Relaxed structures: Ir3Ba on amorphous Al2O3

The learned potential PET-MAD made the oxide and the electrode by melting and quenching. DFT then relaxed the atoms toward forces of 0.1 eV/Å.

A periodic stack of oxide and electrode (Al58Ba12Ir34O87), relaxed in r2SCAN:
191
Lattice="10.5 0 0 0 10.5 0 0 0 27.9255" pbc="T T T"
O 8.62 1.538 0.147
O 0.572 5.809 0.226
Al 1.365 2.137 0.349
O 6.244 5.808 0.341
O 8.654 7.47 0.428
Al 4.547 0.4 0.533
O 3.12 1.515 0.534
O 8.826 4.906 0.491
Al 8.152 9.259 0.479
O 10.45 3.034 1.06
Al 4.934 4.888 1.086
O 0.691 0.477 1.209
Al 7.27 6.83 1.315
O 2.151 8.321 1.316
O 3.315 5.474 1.435
O 6.69 8.451 1.5
Al 10.263 4.734 1.631
Al 8.93 1.441 1.916
O 5.528 0.434 2.016
O 8.344 10.224 1.994
O 7.592 2.498 2.515
O 5.595 4.105 2.484
O 0.95 5.317 2.847
Al 6.668 9.634 2.799
Al 0.654 0.132 2.928
O 7.19 6.101 2.923
Al 1.971 8.501 2.97
Al 7.484 4.235 3.084
Al 2.64 5.577 3.054
Al 6.153 1.647 3.165
O 9.229 4.559 3.214
O 10.095 1.447 3.392
O 0.214 8.93 3.385
O 2.32 10.202 3.52
O 2.637 7.156 3.88
O 3.162 4.243 4.074
O 5.826 8.496 4.095
O 6.921 0.357 4.15
O 4.895 2.252 4.236
Al 4.987 4.05 4.174
Al 10.442 5.205 4.343
Al 6.401 6.819 4.321
O 6.855 3.889 4.731
O 5.077 5.746 4.826
Al 10.369 2.094 5.064
Al 10.347 8.493 5.082
O 0.261 6.731 5.231
O 0.604 3.784 5.263
Al 2.288 10.4 5.318
O 1.186 1.154 5.636
Al 2.391 3.929 5.683
Al 2.191 7.226 5.661
Al 5.08 9.101 5.664
O 4.015 0.053 5.79
Al 7.591 0.383 5.797
O 8.774 1.855 5.829
O 7.351 6.845 5.796
O 1.483 8.869 5.819
O 8.97 9.329 5.834
Al 4.678 1.73 5.92
Al 7.492 3.091 6.186
O 3.967 7.822 6.211
O 2.684 5.612 6.359
O 6.366 1.716 6.497
O 3.508 2.879 6.527
Al 4.425 6.12 6.453
O 6.561 9.508 6.586
Al 7.85 8.285 6.756
O 7.895 4.262 7.387
Al 7.243 5.87 7.384
O 5.517 5.788 7.72
O 8.066 7.258 8.151
Ba 2.554 1.714 9.444
Ba 8.413 3.225 10.034
Ba 9.899 7.349 10.174
Ba 4.467 5.597 10.26
Ir 2.048 3.656 11.549
Ba 6.052 8.935 11.566
Ir 9.072 0.323 11.75
Ir 4.717 2.43 11.814
Ir 10.275 4.661 12.157
Ir 0.242 2.025 12.368
Ir 1.902 6.023 12.432
Ir 7.028 1.521 12.463
Ir 6.507 4.146 12.582
Ir 8.049 6.3 12.621
Ir 8.862 8.782 13.016
Ba 1.757 9.47 13.005
Ir 3.97 4.561 13.088
Ir 2.74 2.146 13.433
Ir 4.777 0.568 13.547
Ir 8.786 3.107 13.601
Ir 10.324 6.776 13.628
Ir 5.603 6.423 13.704
Ir 9.577 0.626 14.406
Ir 3.227 6.934 14.4
Ir 7.165 10.292 14.495
Ir 6.417 2.594 14.742
Ir 7.529 4.983 14.923
Ir 4.957 8.808 14.901
Ir 2.178 4.531 14.973
Ir 7.307 7.74 15.016
Ir 0.873 2.211 15.23
Ir 10.123 4.436 15.348
Ir 9.763 8.575 15.538
Ir 4.089 2.903 15.553
Ir 2.945 0.612 15.673
Ir 1.063 6.71 15.946
Ir 5.462 0.689 16.194
Ir 2.703 8.657 16.175
Ir 0.672 10.397 16.241
Ir 8.972 6.421 16.413
Ba 4.946 5.604 16.841
Ba 8.353 2.253 17.104
Ba 7.073 8.997 17.766
Ba 1.066 4.072 18.002
Ba 3.932 1.448 18.693
Ba 0.665 8.207 18.737
O 4.35 4.311 20.109
O 1.596 5.762 20.081
O 9.431 7.03 20.583
O 5.397 0.838 20.812
Al 2.999 5.093 20.939
O 7.049 3.146 21.044
Al 5.87 4.472 21.014
O 6.475 6.117 21.086
Al 8.918 3.032 21.248
Al 0.233 6.036 21.201
O 6.919 8.52 21.364
Al 7.992 7.089 21.54
O 9.998 4.504 21.737
Al 6.138 10.042 21.737
O 3.748 6.358 21.975
Al 5.302 7.335 21.986
Al 5.797 2.055 22.08
O 2.141 4.283 22.34
O 4.722 9.049 22.345
O 0.924 6.865 22.649
O 7.016 0.782 22.739
O 5.388 3.838 22.689
O 9.149 2.673 23.107
Al 0.384 3.787 23.167
O 8.528 6.785 23.25
O 4.449 1.399 23.337
Al 2.265 5.779 23.354
O 5.891 6.771 23.548
Al 3.94 9.548 23.801
Al 8.143 1.465 23.923
Al 5.318 5.106 23.888
Al 2.767 1.696 24.028
O 1.148 2.374 24.054
Al 10.14 6.66 24.105
O 2.376 10.422 24.061
O 0.712 5.188 24.332
O 3.68 5.45 24.542
O 3.076 8.071 24.525
Al 7.361 6.843 24.719
O 0.01 8.434 24.69
O 9.389 0.533 24.839
Al 1.633 9.041 24.939
Al 5.163 1.3 25.123
O 5.037 10.031 25.088
O 6.905 1.648 25.216
O 6.545 5.112 25.197
O 7.537 8.626 25.189
Al 0.019 1.907 25.385
Al 9.123 9.341 25.444
O 3.634 2.221 25.476
Al 3.961 6.879 25.531
O 9.042 6.441 25.704
O 9.693 3.231 26.043
O 5.506 7.391 26.079
Al 5.972 9.057 26.265
O 0.913 1.232 26.745
O 1.764 9.201 26.697
Al 6.33 4.667 26.856
O 2.972 6.732 26.989
Al 7.092 1.476 27.075
O 5.258 1.472 27.177
Al 3.727 2.683 27.175
O 9.553 9.495 27.176
O 7.215 3.278 27.273
O 7.005 10.112 27.278
O 4.694 4.146 27.413
Al 9.507 6.252 27.387
O 2.189 3.62 27.54
Al 8.984 3.26 27.605
Al 0.586 10.193 27.563
O 4.402 9.331 27.684
Al 2.949 8.371 27.756
Al 2.232 5.358 27.855

A periodic stack of oxide and electrode (Al58Ba12Ir34O87), relaxed in r2SCAN:
191
Lattice="10.5 0 0 0 10.5 0 0 0 27.4255" pbc="T T T"
O 7.287 2.963 0.222
O 2.589 2.311 0.373
O 7.001 8.053 0.425
O 2.41 10.378 0.561
Al 2.366 8.476 0.662
Al 8.451 1.725 0.798
O 4.265 8.562 0.925
Al 0.531 10.496 0.892
O 5.262 4.136 1.045
Al 7.1 4.656 1.054
O 0.42 3.688 1.198
Al 1.555 5.157 1.224
O 2.446 6.835 1.412
O 0.774 8.815 1.615
Al 2.668 1.305 1.81
O 0.014 5.935 1.862
O 6.761 6.089 2.175
Al 7.347 7.728 2.167
O 1.044 0.973 2.418
O 8.847 1.195 2.374
O 8.119 4.152 2.401
Al 9.854 4.373 2.45
Al 4.28 3.848 2.497
O 2.744 4.724 2.621
Al 0.138 7.51 2.609
Al 4.611 8.799 2.651
O 3.875 2.121 2.929
O 8.92 7.902 2.979
O 6.341 8.946 2.965
Al 2.829 6.44 3.073
Al 10.181 1.539 3.426
O 4.261 7.288 3.578
O 3.865 10.053 3.639
O 10.235 3.29 3.823
Al 7.041 5.038 3.757
O 1.386 7.06 3.848
O 5.205 4.499 3.851
O 9.282 5.716 4.439
O 6.269 0.841 4.546
Al 4.493 1.333 4.488
Al 6.559 9.638 4.61
O 6.949 6.66 4.714
Al 8.654 7.365 4.758
O 10.079 0.753 5.006
O 7.619 3.776 4.973
Al 5.268 7.051 5.091
Al 9.375 4.143 5.154
O 8.022 9.095 5.339
Al 3.536 9.505 5.423
Al 6.923 2.25 5.566
Al 4.357 4.194 5.605
Al 1.193 7.16 5.638
O 10.161 8.052 5.566
O 5.248 8.799 5.554
O 5.202 2.663 5.658
O 3.457 0.716 5.83
Al 9.636 9.723 5.833
O 2.475 8.309 6.006
O 4.63 5.826 6.096
O 2.877 3.523 6.317
O 1.269 5.682 6.513
O 10.038 3.533 6.614
Al 9.942 1.659 6.713
O 8.049 1.742 6.762
Al 1.243 3.996 7.25
O 1.182 1.914 7.307
Al 3.009 1.892 7.251
O 9.8 10.432 7.398
Ba 3.235 6.622 8.192
Ba 7.295 10 8.426
Ba 7.571 3.999 9.332
Ir 4.184 1.316 9.428
Ba 0.82 0.317 9.45
Ir 3.167 3.628 9.751
Ir 4.26 9.323 10
Ir 0.326 6.625 10.103
Ir 0.855 4.119 10.183
Ir 8.505 7.32 10.545
Ir 5.905 7.486 10.502
Ir 2.152 8.194 10.531
Ir 4.789 5.314 10.726
Ir 5.993 0.412 11.075
Ir 5.274 2.796 11.256
Ir 8.448 0.915 11.581
Ir 9.196 5.131 11.7
Ir 10.197 2.909 12.174
Ir 7.359 9.041 12.169
Ba 2.744 1.285 12.471
Ir 7.62 3.146 12.567
Ba 2.078 5.506 12.623
Ir 7.331 6.561 12.694
Ba 10.463 8.856 12.669
Ir 5.604 4.77 12.988
Ba 4.287 8.428 13.075
Ir 7.075 0.459 13.817
Ir 5.425 2.42 13.907
Ir 9.419 1.27 13.995
Ir 0.899 2.91 14.574
Ir 7.555 8.397 14.672
Ir 3.896 4.242 14.897
Ir 5.976 6.374 14.932
Ba 8.843 4.84 15.172
Ir 5.084 0.337 15.372
Ir 0.827 0.521 15.448
Ir 3.085 1.785 15.525
Ir 1.156 7.433 15.465
Ir 9.784 8.988 15.558
Ir 2.837 9.478 15.727
Ir 1.627 4.971 15.781
Ir 3.554 6.693 15.782
Ir 5.321 8.507 16.123
Ba 7.656 10.321 17.448
Ba 4.751 4.224 17.698
Ba 1.812 8.431 18.261
O 4.827 2.333 20.155
O 7.991 9.04 20.233
O 7.762 1.48 20.343
O 2.297 10.329 20.302
Al 3.507 1.065 20.362
O 4.967 4.933 20.614
O 10.174 1.145 20.71
O 10.274 3.899 20.675
O 2.502 2.501 20.881
Al 9.168 2.594 20.918
O 4.939 0.064 21.016
Al 6.121 1.465 21.034
Al 8.825 10.407 20.951
Al 3.952 3.626 21.178
Al 0.951 0.12 21.344
Al 7.59 7.748 21.322
O 5.749 7.722 21.373
Al 1.282 3.684 21.473
O 2.547 4.912 21.742
O 7.536 5.89 21.655
Al 5.723 5.972 21.719
O 10.29 9.326 21.658
Al 4.885 9.124 22.021
O 8.593 3.108 22.562
O 8.428 0.193 22.665
O 6.309 1.988 22.673
Al 8.436 4.878 22.871
O 4.203 3.453 22.99
O 8.171 8.058 22.955
O 1.347 0.519 23.073
O 3.44 9.116 23.076
O 0.976 3.281 23.229
Al 3.451 5.03 23.261
Al 9.474 9.264 23.29
O 5.013 5.924 23.403
O 5.825 9.49 23.481
Al 7.956 1.664 23.568
O 9.849 5.468 23.766
Al 1.966 9.577 23.921
Al 0.715 1.797 24.147
Al 5.307 2.508 24.092
O 0.476 8.689 24.209
Al 0.754 4.627 24.349
Al 7.135 8.661 24.276
O 7.517 4.949 24.427
O 2.322 5.498 24.531
Al 4.415 9.98 24.531
O 9.561 1.394 24.643
O 4.237 1.239 24.684
O 6.827 1.654 24.997
Al 5.881 5.613 25.015
O 8.521 9.474 24.993
O 6.749 7.295 25.355
O 2.818 9.956 25.415
O 5.296 3.897 25.48
Al 8.991 5.16 25.529
O 1.647 1.998 25.604
O 10.388 4.06 25.818
Al 0.293 8.162 25.899
O 5.516 9.534 25.963
Al 9.262 0.297 26.064
O 9.548 6.922 26.057
Al 2.817 6.117 26.187
O 4.557 6.571 26.219
Al 6.307 0.603 26.331
Al 3.092 1.127 26.353
O 1.883 7.635 26.496
Al 7.941 7.18 26.682
O 10.433 9.638 26.775
O 2.124 4.792 27.048
O 7.79 5.444 27.003
Al 5.343 8.058 26.98
O 4.944 1.442 27.112
Al 0.98 3 27.055
Al 5.556 3.094 27.07
O 7.826 0.403 27.175
O 10.123 1.484 27.408

A periodic stack of oxide and electrode (Al58Ba12Ir34O87), relaxed in r2SCAN:
191
Lattice="10.5 0 0 0 10.5 0 0 0 28.2068" pbc="T T T"
O 8.724 7.997 0.233
O 0.991 0.363 0.454
O 6.473 10.157 0.49
O 6.125 7.045 0.62
O 8.653 1.528 0.691
Al 6.846 5.479 0.789
Al 9.826 6.775 0.923
Al 7.049 8.494 0.854
Al 3.772 5.616 1.35
Al 2.522 0.988 1.391
Al 10.187 1.077 1.383
O 5.334 4.605 1.467
Al 2.348 8.318 1.599
O 8.396 5.934 1.77
Al 7.479 0.541 1.891
O 0.838 7.274 1.876
O 3.489 2.322 2.114
O 6.391 1.8 2.393
Al 5.162 2.981 2.406
O 2.521 4.793 2.429
O 3.579 7.198 2.355
O 2.667 9.928 2.368
O 7.33 9.19 2.528
O 0.987 1.701 2.574
O 9.257 0.423 2.785
Al 1.432 6.025 3.106
Al 8.646 5.598 3.433
Al 2.74 3.162 3.525
O 10.393 5.283 3.509
Al 0.017 0.896 3.904
O 4.495 3.685 3.954
Al 7.244 8.522 4.131
Al 2.686 10.288 4.111
O 8.324 4.003 4.163
Al 3.964 7.327 4.203
O 8.426 7.091 4.382
O 5.827 7.485 4.411
O 2.089 6.91 4.491
O 3.072 1.44 4.584
Al 10.236 3.935 4.681
O 0.973 10.092 4.693
O 1.583 3.842 4.811
O 3.712 9.052 4.826
O 10.168 2.153 5.048
O 7.305 9.739 5.506
Al 4.753 4.331 5.553
O 4.236 6.053 5.57
O 5.799 1.892 5.868
Al 7.838 3.868 5.899
Al 4.091 1.647 6.056
O 6.376 4.86 6.115
Al 5.87 6.699 6.085
Al 8.991 6.73 6.061
O 9.339 4.953 6.167
Al 1.631 6.923 6.217
O 10.443 7.686 6.261
Al 0.618 9.373 6.331
Al 7.089 0.928 6.481
O 3.648 3.337 6.562
Al 1.949 3.866 6.577
Al 3.785 9.18 6.638
O 8.283 2.295 6.729
Al 10.063 1.83 6.832
O 7.505 7.279 6.87
O 2.152 8.518 6.9
O 5.208 8.2 7.045
O 3.692 0.331 7.127
O 1.741 5.494 7.146
Al 6.852 8.942 7.109
O 10.409 0.163 7.216
O 0.828 2.86 7.479
O 6.925 10.446 7.947
Ba 1.814 0.803 9.505
Ba 0.626 4.948 9.553
Ba 6.083 0.801 10.634
Ir 9.41 2.352 11.499
Ir 1.344 2.86 11.721
Ba 5.241 6.723 11.727
Ba 9.619 8.548 11.701
Ir 2.658 4.875 12.198
Ir 2.445 9.433 12.303
Ir 7.174 3.095 12.446
Ir 4.674 3.422 12.646
Ir 0.454 0.698 12.758
Ir 1.893 7.152 12.802
Ir 3.003 1.376 13.148
Ir 8.293 0.881 13.271
Ba 9.917 4.755 13.526
Ir 7.043 9.209 13.681
Ir 4.518 9.635 13.745
Ir 5.749 1.384 13.83
Ir 9.547 9.414 14.544
Ir 5.488 4.936 14.592
Ir 3.199 6.103 14.722
Ir 5.536 7.482 14.77
Ir 1.595 10.182 14.837
Ir 3.329 3.494 14.871
Ir 8.082 7.375 15.043
Ir 7.729 2.658 15.07
Ir 0.964 7.724 15.141
Ir 9.949 1.411 15.212
Ir 3.826 0.853 15.597
Ir 3.313 8.45 15.672
Ir 7.506 5.066 16.025
Ir 1.484 4.666 16.093
Ir 1.592 2.129 16.228
Ir 5.43 2.839 16.176
Ir 9.911 6.201 16.3
Ir 9.711 3.657 16.57
Ba 7.069 10.397 16.667
Ir 7.53 3.027 17.788
Ba 0.184 9.585 17.771
Ir 3.432 1.782 17.943
Ba 4.01 5.135 17.974
Ba 4.183 9.666 18.931
Ir 5.553 2.296 19.002
Ba 8.066 6.086 18.993
Ba 0.287 2.807 19.314
O 9.179 0.592 19.927
Al 7.661 1.558 20.28
Al 8.564 9.499 20.63
O 10.295 8.862 21.129
O 2.589 8.976 21.122
O 9.602 5.736 21.18
O 7.205 10.478 21.311
O 3.304 5.968 21.378
O 6.942 5.493 21.458
O 4.657 0.652 21.58
Al 5.516 2.493 21.59
O 7.293 2.853 21.569
O 5.28 8.183 21.636
O 1.443 1.145 21.779
O 9.753 3.14 21.777
Al 3.507 7.644 21.806
Al 1.164 9.769 21.778
O 3.664 3.071 21.918
Al 8.378 4.371 21.863
Al 9.766 7.299 21.938
O 8.126 8.027 21.994
Al 6.661 7.055 22.109
Al 5.78 9.901 22.13
Al 3.189 1.379 22.157
Al 3.061 4.64 22.486
Al 0.548 2.549 22.676
O 1.367 4.203 22.998
O 0.332 6.958 23.435
O 1.063 9.522 23.522
O 5.539 2.289 23.561
O 8.731 5.026 23.603
O 3.235 7.551 23.562
O 3.175 0.81 23.845
Al 0.038 5.223 23.771
O 6.26 6.846 23.87
O 5.644 9.902 23.877
O 4.07 4.929 23.998
O 0.552 1.877 24.299
Al 4.527 6.613 24.404
Al 1.616 7.953 24.391
Al 1.682 0.283 24.627
Al 4.821 0.956 24.594
Al 5.151 3.615 24.694
Al 7.483 5.741 24.697
O 6.414 4.571 25.331
O 0.223 4.652 25.481
Al 5.808 9.032 25.453
O 4.193 2.462 25.662
O 2.252 9.194 25.66
O 1.956 6.676 25.771
Al 0.47 2.781 25.864
O 4.635 7.644 25.873
O 8.599 6.367 25.982
O 7.346 8.788 26.1
O 5.058 10.491 26.146
O 1.579 1.043 26.295
O 10.313 9.013 26.547
Al 8.824 8.134 26.611
O 9.409 2.991 26.701
Al 2.973 2.108 26.832
Al 9.284 4.878 26.795
Al 3.07 7.671 26.772
O 1.863 3.499 26.928
Al 1.585 5.326 26.921
Al 1.248 9.812 27.141
O 6.379 2.129 27.434
Al 5.452 0.726 27.697
Al 7.954 2.667 27.711
O 7.855 4.469 27.938
O 0.018 5.67 27.892
O 3.02 6.013 27.964
O 3.659 1.11 28.137
O 2.422 8.68 28.101

A periodic stack of oxide and electrode (Al58Ba12Ir34O87), relaxed in r2SCAN:
191
Lattice="10.5 0 0 0 10.5 0 0 0 26.9913" pbc="T T T"
O 8.572 10.207 0.184
Al 5.275 4.548 0.332
O 8.361 2.207 0.569
Al 8.138 6.373 0.625
O 5.655 2.795 0.701
O 3.539 4.688 0.789
O 6.408 5.764 0.81
O 4.896 0.023 1.01
O 4.393 7.732 1.026
O 1.215 5.771 1.124
Al 3.291 9.435 1.127
Al 0.958 1.459 1.301
Al 2.882 6.677 1.336
O 1.895 2.816 1.732
O 2.311 0.36 1.754
Al 8.672 0.351 1.796
Al 7.115 2.549 1.755
O 7.695 7.726 1.765
Al 5.896 7.331 2.004
O 2.186 8.257 1.951
O 8.752 5.534 2.314
O 7.079 0.894 2.433
O 10.099 1.279 2.366
Al 2.539 4.252 2.504
Al 0.02 5.665 2.464
Al 5.613 10.455 2.645
O 3.384 5.808 2.851
O 9.242 9.652 2.936
Al 2.833 1.545 3.076
O 7.036 3.543 3.243
O 10.435 7.287 3.165
Al 8.806 8.026 3.175
O 5.811 8.794 3.177
O 3.569 3.137 3.503
O 1.01 4.699 3.528
Al 7.478 5.267 3.531
O 5.968 6.28 3.514
O 4.284 0.536 3.623
Al 1.438 8.171 3.582
Al 10.44 0.307 3.886
O 1.502 1.351 4.251
Al 4.009 6.148 4.474
O 2.665 7.429 4.586
O 1 9.523 4.564
O 8.013 7.675 4.777
Al 6.235 8.19 4.855
Al 6.751 3.234 5.069
O 8.244 5.045 5.104
O 9.238 0.374 5.191
O 6.178 1.566 5.197
Al 3.829 3.356 5.232
Al 1.081 4.904 5.303
Al 4.788 0.458 5.409
O 5.351 4.168 5.53
O 2.902 4.885 5.508
Al 2.056 0.482 5.726
O 4.855 7.3 5.695
O 6.231 9.753 5.733
Al 7.665 0.791 5.927
O 0.244 6.353 5.903
O 3.518 1.786 5.978
O 3.458 9.857 5.97
Al 3.232 8.148 6.078
O 8.017 2.675 6.205
O 0.223 3.664 6.153
Al 8.929 6.706 6.184
Al 9.045 4.114 6.517
Al 9.858 10.104 6.732
O 0.9 0.381 7.037
O 9.856 8.37 7.098
O 2.38 7.555 7.445
O 8.326 0.21 7.489
Al 0.642 7.084 7.604
Ba 4.278 5.471 8.116
Ba 0.858 2.599 8.491
Ir 8.768 5.534 8.537
Ba 7.423 8.525 8.644
Ba 7.282 2.361 8.943
Ir 0.6 5.733 9.753
Ir 6.769 5.429 10.458
Ir 2.456 4.354 10.629
Ir 4.99 3.444 10.774
Ir 8.937 6.913 10.924
Ba 4.189 9.088 10.866
Ir 9.258 4.277 10.966
Ba 0.502 9.517 10.96
Ir 3.228 1.789 11.344
Ir 8.784 1.568 11.534
Ir 4.443 5.809 11.501
Ir 7.956 9.721 11.48
Ir 0.775 2.526 11.697
Ir 5.899 1.195 11.8
Ir 7.087 3.467 12.319
Ir 6.409 7.352 12.297
Ba 1.06 6.045 12.949
Ir 8.289 5.632 13.111
Ir 8.797 8.184 13.332
Ir 9.498 3.293 13.403
Ir 4.052 0.437 13.485
Ir 1.479 0.594 13.481
Ir 6.343 9.587 13.492
Ir 2.825 2.772 13.665
Ir 5.883 5.158 13.829
Ir 4.063 6.977 13.779
Ir 7.622 1.525 13.97
Ir 2.559 8.91 14.205
Ir 5.28 2.708 14.316
Ir 0.151 9.215 14.617
Ir 3.616 4.75 14.897
Ir 10.034 1.292 14.96
Ir 0.94 3.521 14.982
Ir 8.303 9.881 15.209
Ir 4.678 9.076 15.434
Ir 5.96 0.642 15.665
Ba 6.817 7.148 15.948
Ba 7.823 3.59 16.222
Ba 1.594 6.572 16.546
Ba 2.716 1.177 16.603
Ba 8.632 10.077 18.224
O 9.998 5.713 19.093
O 0.374 0.205 19.746
O 3.231 0.217 19.833
O 8.322 1.449 20.234
Al 9.551 4.475 20.231
Al 0.099 6.945 20.196
O 1.644 7.959 20.181
Al 1.77 9.801 20.248
O 0.148 3.066 20.527
O 7.869 4.095 20.61
Al 9.999 1.366 20.684
O 5.439 2.551 20.691
O 9.366 8.046 20.72
Al 4.003 1.43 20.781
Al 7.182 2.491 21.038
O 1.361 5.577 21.001
O 6.73 6.945 21.125
O 3.068 2.937 21.15
Al 1.575 3.802 21.322
Al 2.594 6.852 21.437
O 3.929 5.53 21.558
O 4.036 7.986 21.633
Al 4.614 3.868 21.727
O 9.518 5.438 21.816
Al 7.996 8.101 21.797
Al 7.688 5.534 21.878
Al 5.235 6.669 22.102
O 1.972 9.982 22.055
O 4.501 0.56 22.337
O 7.512 9.63 22.341
O 9.941 0.809 22.431
O 6.182 4.727 22.384
Al 3.667 9.5 22.427
O 7.092 1.81 22.789
O 1.097 3.985 23.004
Al 0.402 5.677 22.975
Al 8.261 0.463 23.08
O 1.628 7.049 23.054
O 7.999 6.959 23.209
Al 0.885 0.181 23.261
O 4.717 3.164 23.425
Al 5.431 1.557 23.519
O 5.383 6.493 23.922
O 3.619 8.868 24.065
O 1.507 1.548 24.232
Al 5.607 4.66 24.183
Al 0.721 3.13 24.502
O 10.23 5.511 24.59
Al 2.009 8.052 24.554
O 1.103 9.612 24.649
Al 6.991 6.989 24.684
O 8.51 0.198 24.825
O 7.228 5.012 24.981
O 9.52 2.887 25.092
O 5.259 0.767 25.161
Al 8.896 4.576 25.338
O 6.271 8.759 25.255
Al 4.681 9.499 25.32
Al 1.916 0.532 25.725
O 4.662 4.319 25.673
O 1.494 4.093 25.794
O 1.829 7.004 25.923
Al 7.907 9.26 25.884
O 8.132 7.469 26.069
Al 9.144 1.332 26.195
Al 0.686 5.702 26.302
O 3.16 9.786 26.337
O 3.179 1.933 26.368
Al 3.072 3.702 26.351
O 0.451 1.072 26.651
Al 4.802 1.399 26.844
O 9.418 5.316 26.873

A periodic stack of oxide and electrode (Al58Ba12Ir34O87), relaxed in r2SCAN:
191
Lattice="10.5 0 0 0 10.5 0 0 0 26.4394" pbc="T T T"
O 7.598 8.178 0.042
Al 9.897 3.11 0.406
O 1.984 5.724 0.482
O 6.966 5.424 0.658
Al 0.318 6.125 0.664
O 1.204 3.005 1.02
O 4.269 1.495 1.158
O 9.105 1.672 1.217
O 4.154 4.391 1.159
O 6.534 2.968 1.348
O 9.874 4.721 1.297
O 2.518 9.398 1.382
O 6.701 10.486 1.398
Al 4.912 10.176 1.506
Al 9.992 0.137 1.553
Al 7.292 8.778 1.737
Al 7.423 1.523 1.762
Al 2.877 5.357 1.937
O 0.33 7.474 1.881
Al 4.873 2.957 1.976
O 5.515 8.43 1.991
O 0.901 0.825 2.283
O 8.993 9.375 2.334
Al 6.976 5.662 2.428
Al 1.856 8.152 2.442
O 7.823 7.217 2.609
O 3.128 6.981 2.686
Al 1.376 2.67 2.756
Al 2.448 0.162 2.928
Al 9.557 4.482 3.031
Al 9.465 7.661 3.129
O 4.22 10.352 3.211
O 2.155 4.448 3.304
O 7.844 4.357 3.266
Al 4.763 7.461 3.273
O 5.494 5.852 3.369
O 7.398 1.601 3.485
O 10.352 3.034 3.623
O 2.554 1.788 3.727
O 5.252 3.224 3.67
O 9.967 5.96 3.747
O 1.611 9.28 3.813
Al 7.065 3.183 4.397
Al 4.857 4.6 4.788
O 9.88 8.078 4.844
O 4.849 8.327 4.81
O 9.68 0.311 4.949
Al 7.894 0.716 4.932
Al 4.839 10.119 4.907
Al 10.076 2.08 5.121
Al 2.299 4.973 5.111
Al 0.395 9.463 5.165
O 3.76 5.992 5.314
O 6.455 10.477 5.436
Al 2.708 1.986 5.484
O 8.38 2.401 5.533
Al 9.983 6.352 5.475
O 3.382 3.615 5.666
O 6.34 4.242 5.659
O 3.543 0.452 5.912
O 1.034 2.212 6.021
O 1.004 5.653 6.029
O 8.613 5.924 6.336
Al 4.559 7.337 6.284
O 1.121 9.427 6.712
Al 7.149 5.244 6.973
O 5.834 6.496 7.106
O 3.641 8.44 7.282
Al 2.71 10.02 7.384
Ba 0.291 3.284 8.482
Ba 1.753 7.148 8.58
Ba 4.663 3.575 8.831
Ba 9.42 10.128 8.843
Ir 7.755 3.985 9.063
Ir 1.95 0.568 9.582
Ba 6.478 7.232 9.655
Ir 9.063 5.536 10.496
Ba 4.797 0.187 10.918
Ir 1.498 9.151 11.003
Ir 9.904 7.843 11.061
Ir 9.243 3.141 11.306
Ir 6.666 3.812 11.324
Ir 2.288 2.328 11.374
Ir 10.431 0.882 11.569
Ir 7.737 1.163 11.623
Ir 4.696 5.747 11.553
Ir 3.394 7.866 11.95
Ir 7.992 9.211 11.962
Ba 1.383 5.425 12.066
Ir 4.224 3.398 12.354
Ir 8.371 6.497 12.757
Ir 6.003 7.759 13.019
Ir 2.088 0.372 13.107
Ir 10.258 9.538 13.432
Ir 0.682 2.587 13.493
Ir 6.59 2.474 13.575
Ir 6.284 5.105 13.605
Ir 8.768 3.777 13.693
Ir 6.56 10.389 13.817
Ir 4.228 9.435 13.858
Ir 8.939 1.165 14.121
Ir 4.34 1.432 14.11
Ir 4.046 6.388 14.059
Ir 1.917 8.438 14.167
Ir 10.313 7.07 14.396
Ir 2.741 3.898 14.501
Ir 8.058 8.385 14.494
Ir 0.23 4.519 15.091
Ir 8.206 5.8 15.234
Ir 2.022 6.213 15.442
Ba 1.698 0.85 15.99
Ba 5.281 7.939 16.423
Ba 4.861 4.022 16.58
Ba 8.569 2.754 16.682
Ba 10.216 7.4 17.394
O 4.646 5.478 19.113
O 7.402 4.806 19.426
O 3.757 8.453 19.448
O 2.614 3.653 19.535
Al 3.013 5.307 19.709
O 6.789 9.92 19.834
O 1.463 6.671 19.929
O 9.404 7.991 20.019
O 8.242 2.234 20.074
Al 8.779 4.029 20.056
Al 6.087 5.726 20.076
O 6.356 7.497 20.087
Al 5.237 8.96 20.176
O 10.442 3.288 20.284
Al 7.813 8.498 20.428
O 0.715 0.966 20.606
Al 1.689 2.718 20.634
Al 7.144 0.96 20.689
Al 2.747 7.745 20.669
Al 10.417 6.865 20.886
Al 9.672 1.668 21.072
O 9.509 5.356 21.124
O 3.387 6.154 21.39
O 5.838 1.652 21.499
O 8.587 0.274 21.629
O 2.808 1.554 21.617
O 4.715 9.574 21.688
Al 1.714 0.177 21.808
O 1.945 8.89 21.777
O 1.722 4.035 22.104
O 6.267 5.579 22.072
Al 10.491 4.248 22.154
O 7.66 8.329 22.203
Al 4.362 1.863 22.324
O 9.904 2.611 22.575
Al 3.169 4.883 22.621
O 4.456 3.628 22.674
O 0.21 7.108 22.711
Al 6.599 7.116 22.932
Al 8.378 9.784 23.117
Al 6.085 4.159 23.203
Al 5.14 9.772 23.325
O 7.418 2.999 23.416
Al 1.048 8.579 23.365
O 0.807 10.389 23.37
O 9.812 4.81 23.745
O 5.173 7.966 23.703
O 6.776 10.268 23.744
O 4.376 0.848 23.833
Al 9.464 6.528 24.02
Al 9.181 3.137 24.119
O 9.428 8.693 24.11
Al 7.176 1.407 24.25
O 3.283 5.616 24.231
O 8.889 0.908 24.336
O 7.589 6.569 24.329
Al 3.821 7.267 24.655
O 2.394 8.422 24.745
Al 0.102 0.62 24.888
O 5.751 4.489 24.967
O 0.216 2.486 25.231
O 3.447 2.996 25.452
O 6.197 1.958 25.558
O 1.869 0.679 25.667
Al 4.514 1.398 25.652
Al 4.08 4.784 25.73
O 10.011 6.889 25.735
O 8.511 3.476 25.763
Al 6.625 6.707 25.924
Al 9.229 8.513 25.861
Al 1.89 2.422 25.963
O 4.799 6.651 25.984
Al 2.681 9.675 26.072
O 4.408 10.062 26.117
Al 6.831 3.729 26.212
O 10.144 9.964 26.324
